Relaxed structures: P63/mmc Mg(0001) on Fm-3m Pb(111)

16 cells of Mg(0001) on 13 of Pb(111), with [1-210] along [3-41]; the film is strained by +0.7% and +0.7% in the plane and −0.2% along its normal. The learned potential PET-MAD placed the film on the substrate, for up to three pairs of terminations. DFT then relaxed up to 6 Å on each side of the interface, with the rest of the substrate held and the rest of the film rigid, and the same atoms of each slab alone.

The interface (Mg80Pb65), relaxed in r2SCAN+rVV10:
145
Lattice="-3.5091 12.1558 0 -8.7727 -9.1168 0 0 0 38.4" pbc="T T F"
Pb -8.761 -7.088 6.972
Pb -7.007 -4.049 6.972
Pb -8.761 -1.01 6.972
Pb -5.252 -1.01 6.972
Pb -1.743 -1.01 6.972
Pb -10.516 2.028 6.972
Pb -7.007 2.028 6.972
Pb -3.498 2.028 6.972
Pb -8.761 5.067 6.972
Pb -5.252 5.067 6.972
Pb -1.743 5.067 6.972
Pb -7.007 8.106 6.972
Pb -3.498 8.106 6.972
Pb -8.771 -9.115 9.728
Pb -7.017 -6.076 9.728
Pb -8.771 -3.037 9.728
Pb -5.262 -3.037 9.728
Pb -10.526 0.002 9.728
Pb -7.017 0.002 9.728
Pb -3.508 0.002 9.728
Pb -8.771 3.041 9.728
Pb -5.262 3.041 9.728
Pb -1.753 3.041 9.728
Pb -7.017 6.08 9.728
Pb -3.508 6.08 9.728
Pb -5.262 9.119 9.728
Pb -8.773 -5.065 12.652
Pb -5.264 -5.065 12.652
Pb -10.527 -2.026 12.652
Pb -7.018 -2.026 12.652
Pb -3.509 -2.026 12.652
Pb -8.773 1.013 12.652
Pb -5.264 1.013 12.652
Pb -1.754 1.013 12.652
Pb -10.527 4.052 12.652
Pb -7.018 4.052 12.652
Pb -3.509 4.052 12.652
Pb -5.264 7.091 12.652
Pb -3.509 10.13 12.652
Pb -5.301 -1.005 15.45
Pb -3.551 8.099 15.444
Pb -8.757 -7.091 15.455
Pb -6.991 -4.05 15.453
Pb -1.753 -0.999 15.473
Pb -8.823 -0.936 15.459
Pb -10.521 2.04 15.514
Pb -7.014 1.999 15.474
Pb -3.476 2.052 15.52
Pb -1.822 5.027 15.465
Pb -8.782 5.074 15.489
Pb -5.255 5.108 15.48
Pb -7.058 8.148 15.524
Pb -8.845 -3.087 18.1
Pb -3.358 0.196 18.443
Pb -5.591 2.693 18.447
Pb -8.985 3.359 18.447
Pb -6.736 5.899 18.426
Pb -6.576 -5.626 18.496
Pb -5.57 -2.331 18.523
Pb -11.209 -0.652 18.548
Pb -7.888 0.171 18.508
Pb -1.062 2.731 18.526
Pb -3.386 5.207 18.496
Pb -5.757 9.142 18.472
Pb -3.476 11.67 18.457
Mg -1.435 0.675 21.047
Mg -5.828 -3.955 21.133
Mg -3.626 -1.656 21.059
Mg -6.674 -0.902 21.137
Mg -9.692 -0.106 21.144
Mg -4.506 1.423 21.115
Mg -7.542 2.158 21.052
Mg -10.616 2.937 21.121
Mg -2.328 3.734 21.137
Mg -5.357 4.482 21.058
Mg -8.463 5.215 21.058
Mg -3.153 6.76 21.137
Mg -6.242 7.474 21.115
Mg -4.019 9.769 21.059
Mg -8.037 -6.182 21.151
Mg -8.876 -3.155 21.159
Mg -7.12 3.951 23.647
Mg -7.568 -4.42 23.703
Mg -5.352 -2.151 23.686
Mg -8.434 -1.389 23.698
Mg -3.172 0.132 23.66
Mg -6.243 0.897 23.669
Mg -9.318 1.672 23.675
Mg -0.998 2.417 23.691
Mg -4.059 3.186 23.673
Mg -10.198 4.71 23.677
Mg -1.859 5.466 23.701
Mg -4.921 6.225 23.673
Mg -7.99 6.978 23.673
Mg -2.739 8.511 23.69
Mg -5.796 9.261 23.663
Mg -3.627 11.543 23.663
Mg -7.998 -6.194 26.262
Mg -5.805 -3.915 26.262
Mg -8.876 -3.155 26.262
Mg -3.612 -1.636 26.262
Mg -6.683 -0.876 26.262
Mg -9.753 -0.116 26.262
Mg -1.419 0.644 26.262
Mg -4.489 1.403 26.262
Mg -7.56 2.163 26.262
Mg -10.63 2.923 26.262
Mg -2.296 3.682 26.262
Mg -5.367 4.442 26.262
Mg -8.437 5.202 26.262
Mg -3.174 6.721 26.262
Mg -6.244 7.481 26.262
Mg -4.051 9.76 26.262
Mg -7.559 -4.42 28.851
Mg -5.365 -2.141 28.851
Mg -8.436 -1.381 28.851
Mg -3.172 0.138 28.851
Mg -6.243 0.898 28.851
Mg -9.313 1.658 28.851
Mg -0.979 2.418 28.851
Mg -4.049 3.177 28.851
Mg -7.12 3.937 28.851
Mg -10.19 4.697 28.851
Mg -1.856 5.456 28.851
Mg -4.927 6.216 28.851
Mg -7.997 6.976 28.851
Mg -2.734 8.495 28.851
Mg -5.804 9.255 28.851
Mg -3.611 11.534 28.851
Mg -7.998 -6.192 31.46
Mg -5.805 -3.913 31.46
Mg -8.875 -3.153 31.46
Mg -3.612 -1.634 31.46
Mg -6.682 -0.874 31.46
Mg -9.752 -0.115 31.46
Mg -1.418 0.645 31.46
Mg -4.489 1.405 31.46
Mg -7.559 2.165 31.46
Mg -10.63 2.924 31.46
Mg -2.296 3.684 31.46
Mg -5.366 4.444 31.46
Mg -8.437 5.204 31.46
Mg -3.173 6.723 31.46
Mg -6.243 7.483 31.46
Mg -4.05 9.762 31.46

The strained slab of P63/mmc Mg(0001) alone (Mg80), relaxed in r2SCAN+rVV10:
80
Lattice="-3.5091 12.1558 0 -8.7727 -9.1168 0 0 0 24" pbc="T T F"
Mg -8.006 -6.194 6.808
Mg -5.811 -3.915 6.809
Mg -8.882 -3.155 6.812
Mg -3.618 -1.634 6.804
Mg -6.69 -0.876 6.808
Mg -9.76 -0.115 6.809
Mg -1.426 0.643 6.805
Mg -4.497 1.403 6.81
Mg -7.567 2.164 6.803
Mg -10.637 2.924 6.808
Mg -2.303 3.682 6.808
Mg -5.373 4.442 6.804
Mg -8.443 5.203 6.804
Mg -3.18 6.721 6.809
Mg -6.251 7.482 6.808
Mg -4.058 9.761 6.803
Mg -7.566 -4.421 9.416
Mg -5.372 -2.143 9.414
Mg -8.446 -1.384 9.415
Mg -3.181 0.134 9.415
Mg -6.253 0.895 9.414
Mg -9.322 1.656 9.414
Mg -0.988 2.414 9.415
Mg -4.059 3.173 9.414
Mg -7.128 3.933 9.413
Mg -10.198 4.696 9.415
Mg -1.865 5.453 9.416
Mg -4.934 6.211 9.415
Mg -8.004 6.973 9.415
Mg -2.744 8.494 9.415
Mg -5.811 9.252 9.413
Mg -3.619 11.533 9.412
Mg -8.006 -6.195 11.999
Mg -5.813 -3.916 11.999
Mg -8.883 -3.156 11.999
Mg -3.62 -1.637 11.999
Mg -6.69 -0.877 11.999
Mg -9.761 -0.118 11.999
Mg -1.426 0.642 11.999
Mg -4.497 1.402 11.999
Mg -7.567 2.162 11.999
Mg -10.638 2.921 11.999
Mg -2.304 3.681 11.999
Mg -5.374 4.441 11.999
Mg -8.445 5.201 11.999
Mg -3.181 6.72 11.999
Mg -6.251 7.48 11.999
Mg -4.058 9.759 11.999
Mg -7.566 -4.421 14.588
Mg -5.373 -2.142 14.588
Mg -8.443 -1.382 14.588
Mg -3.18 0.137 14.588
Mg -6.25 0.897 14.588
Mg -9.32 1.657 14.588
Mg -0.986 2.416 14.588
Mg -4.057 3.176 14.588
Mg -7.127 3.936 14.588
Mg -10.198 4.695 14.588
Mg -1.864 5.455 14.588
Mg -4.934 6.215 14.588
Mg -8.005 6.975 14.588
Mg -2.741 8.494 14.588
Mg -5.811 9.254 14.588
Mg -3.618 11.533 14.588
Mg -8.005 -6.194 17.197
Mg -5.812 -3.914 17.197
Mg -8.883 -3.155 17.197
Mg -3.619 -1.635 17.197
Mg -6.689 -0.876 17.197
Mg -9.76 -0.116 17.197
Mg -1.426 0.644 17.197
Mg -4.496 1.404 17.197
Mg -7.567 2.163 17.197
Mg -10.637 2.923 17.197
Mg -2.303 3.683 17.197
Mg -5.373 4.443 17.197
Mg -8.444 5.202 17.197
Mg -3.18 6.722 17.197
Mg -6.251 7.482 17.197
Mg -4.058 9.761 17.197
